Relaxed surfaces of TaCo2N4K3 (P-1)

Miller indices refer to the conventional cell with roughly a = 6.7 Å, b = 8.3 Å, c = 10.8 Å, alpha = 50.2°, beta = 75.8°, gamma = 102.7°. A slab's termination, or an adsorbate's site, needn't be the most stable one. Unless it was free, the lattice is the bulk crystal's, which may come from another functional.

A (012) slab (12 Co, 18 K, 24 N and 6 Ta atoms, net moment 4 μB), relaxed in r2SCAN with the first 24 atoms held:
60
Lattice="6.7231 0 0 -0.1464 11.3238 0 0 0 30.511" pbc="T T F"
Co 2.695 5.259 12.465
Co 6.442 1.056 12.592
Co 4.588 11.187 12.85
Co 1.612 6.985 12.976
K 1.744 10.047 13.433
N 3.467 4.483 13.831
N 0.52 1.372 14.099
K 5.597 8.194 14.068
N 4.273 10.838 14.527
N 1.747 7.32 14.672
K 6.119 4.016 14.961
Ta 2.836 5.77 15.21
Ta 6.04 0.352 15.301
K 2.758 2.106 15.55
N 0.26 10.125 15.839
N 4.457 6.608 15.984
N 1.633 4.75 16.412
K 3.133 9.252 16.443
N 5.41 1.639 16.68
K 0.263 7.398 17.078
Co 0.395 10.461 17.535
Co 4.142 6.258 17.661
Co 2.434 5.065 17.919
Co 6.181 0.863 18.046
Co 4.729 0.812 7.789
Co 0.863 6.742 7.902
K 4.175 4.881 8.339
N 2.359 7.306 8.739
N 5.508 10.942 8.673
N 4.044 1.915 8.943
K 1.197 2.884 8.851
N 0.004 5.698 9.104
K 1.546 10.161 9.493
K 4.859 8.4 9.802
Ta 5.08 0.713 10.197
Ta 1.484 6.418 10.258
N 2.628 4.882 10.761
N 6.637 1.664 10.967
N 3.724 10.972 11.346
K 5.59 4.315 11.422
N 0.814 7.717 11.605
K 2.516 2.227 12.023
K 6.361 3.895 18.488
N 1.192 9.729 18.906
K 3.286 1.807 19.089
N 5.006 6.474 19.165
N 2.24 4.458 19.544
N 6.248 1.24 19.75
Ta 3.796 5.408 20.314
Ta 0.523 11.028 20.253
K 3.871 9.046 20.709
K 0.46 7.285 21.018
N 2.15 0.424 21.407
N 4.832 4.207 21.568
K 0.956 3.238 21.66
N 3.222 6.503 21.838
N 6.371 10.14 21.772
K 4.701 1.241 22.172
Co 1.144 10.703 22.609
Co 4.148 5.31 22.722

A (112) slab (12 Co, 18 K, 24 N and 6 Ta atoms, net moment 4 μB), relaxed in r2SCAN with the first 20 atoms held:
60
Lattice="7.619 0 0 1.8728 11.767 0 0 0 27.9988" pbc="T T F"
Co 6.839 9.612 12.085
Co 1.106 4.826 12.343
K 2.915 8.749 12.37
N 4.269 4.916 12.452
N 5.812 0.873 12.664
K 6.371 6.697 13.09
N 7.815 9.337 13.494
K 6.347 3.298 13.812
Ta 8.282 11.219 13.911
N 1.252 5.213 14.044
N 2.65 11.303 13.955
Ta 3.239 5.297 14.088
K 3.301 1.451 14.186
N 3.706 7.179 14.505
K 5.15 9.819 14.908
N 3.837 3.876 15.335
N 7.253 11.599 15.546
K 8.607 7.767 15.629
Co 2.796 11.69 15.656
Co 4.682 6.904 15.914
Co 7.18 3.445 7.677
Co 4.094 9.649 7.673
K 8.013 7.67 7.971
N 5.839 9.376 8.042
K 2.75 1.635 8.108
N 7.518 5.073 8.16
K 8.558 11.456 8.605
N 7.766 2.378 8.921
N 3.383 10.137 9.236
Ta 0.809 4.138 9.668
N 2.785 4.165 9.69
K 5.212 6.228 9.68
Ta 5.322 10.08 9.788
N 4.101 0.173 10.029
K 5.282 2.815 10.513
N 5.711 8.678 11.127
K 0.995 0.844 11.34
N 7.393 4.481 11.288
Co 2.955 4.635 11.365
Co 6.825 11.655 11.525
Co 4.696 4.86 16.474
Co 6.693 0.114 16.634
N 2.255 0.267 16.71
K 1.034 3.905 16.659
N 5.81 7.837 16.871
K 4.367 1.934 17.486
N 5.547 4.575 17.97
Ta 6.199 6.436 18.211
Ta 1.22 0.61 18.331
N 6.864 0.583 18.309
K 6.309 10.287 18.319
N 8.138 6.379 18.762
N 1.882 2.371 19.078
K 2.964 5.059 19.394
N 4.003 11.442 19.839
K 6.898 3.114 19.891
N 5.682 7.14 19.957
K 3.508 8.845 20.028
Co 2.468 1.303 20.322
Co 7.427 6.867 20.326

A (011) slab (8 Co, 12 K, 16 N and 4 Ta atoms, net moment 2 μB), relaxed in r2SCAN with the first 14 atoms held:
40
Lattice="6.7231 0 0 -2.2996 7.2637 0 0 0 30.6666" pbc="T T F"
N -0.986 6.865 13.321
Ta 0.683 1.485 13.41
N 2.304 2.625 13.38
K 4.833 3.956 13.612
K 3.966 0.056 14.456
Co 1.989 3.546 14.825
N 6.203 1.594 14.983
N 2.79 4.824 15.683
Co 0.281 2.872 15.842
K -1.695 6.362 16.21
K 4.161 2.462 17.055
N -0.034 3.793 17.287
Ta 1.587 4.933 17.256
N 0.957 6.817 17.346
Co 3.014 4.326 7.556
N 4.546 5.228 7.807
K 0.303 6.62 8.256
K -0.502 3.191 8.858
N 2.091 4.493 9.1
N 5.262 0.381 9.544
Ta 3.623 5.766 9.456
K 3.385 2.356 10.834
N 4.75 5.012 10.878
Co 6.185 0.817 10.962
K 0.926 4.707 11.747
Co -1.734 6.476 11.792
N -0.411 2.227 11.951
N 2.681 4.191 18.716
K 1.344 1.711 18.92
Co 1.705 7.206 18.875
Co 2.809 5.601 19.704
N 4.243 1.406 19.789
K -1.115 4.062 19.833
N 3.732 6.037 21.123
Ta 5.37 0.652 21.21
N 0.179 1.925 21.567
K 2.772 3.227 21.809
K -0.332 7.062 22.411
N 4.447 1.19 22.86
Co 5.98 2.092 23.111

A (102) slab (12 Co, 18 K, 24 N and 6 Ta atoms), relaxed in r2SCAN with the first 22 atoms held:
60
Lattice="8.2351 0 0 -1.6132 11.4704 0 0 0 28.1556" pbc="T T F"
Co 0.343 0.979 11.866
N 5.432 4.744 12.246
Co 6.279 10.492 12.203
K -0.146 4.094 12.317
Co 2.565 6.089 12.683
K 4.569 1.689 12.911
N 1.559 1.505 13.01
N -1.196 9.803 13.602
K 4.249 8.72 13.734
N 1.816 10.534 13.809
Ta 4.861 5.217 14.085
Ta 0.003 11.294 14.071
N 3.048 5.978 14.346
K 0.615 7.792 14.422
N 6.06 6.708 14.553
N 4.918 3.536 15.146
K 1.908 3.353 15.244
Co 2.299 10.423 15.473
K 6.623 0.947 15.839
N 1.045 0.297 15.909
Co 6.82 6.02 15.952
Co 6.134 4.063 16.29
Co 5.07 0.401 8.118
Co 0.16 6.814 8.229
N 5.057 11.044 8.22
K -0.432 10.297 8.391
K 4.144 8.391 8.592
N 1.315 7.982 8.955
N 0.205 5.369 9.298
K 6.151 3.78 9.394
N 3.495 5.502 9.714
N 4.658 0.835 9.806
K 2.295 2.714 9.794
Ta 6.554 0.193 10.079
Ta 1.723 6.346 10.068
N 7.781 1.701 10.497
N 4.967 10.004 11.149
K 1.907 9.87 11.167
Co 4.02 5.311 11.367
K 6.72 7.334 11.653
N 1.175 6.776 11.901
N 3.689 9.736 16.254
K 6.379 9.178 16.503
Co 0.844 11.201 16.789
N -0.103 6.508 17.007
K 2.957 6.641 16.988
N 6.931 3.341 17.658
Ta -0.076 4.848 18.076
Ta 3.141 10.165 18.087
N 1.82 4.207 18.35
K 4.182 2.328 18.361
N 1.369 11.01 18.442
K 0.326 1.261 18.762
N 4.659 11.142 18.857
N 3.55 8.53 19.201
K 0.72 8.12 19.564
K 5.296 6.215 19.764
N -0.193 5.467 19.935
Co 4.704 9.697 19.926
Co 1.407 4.64 20.037
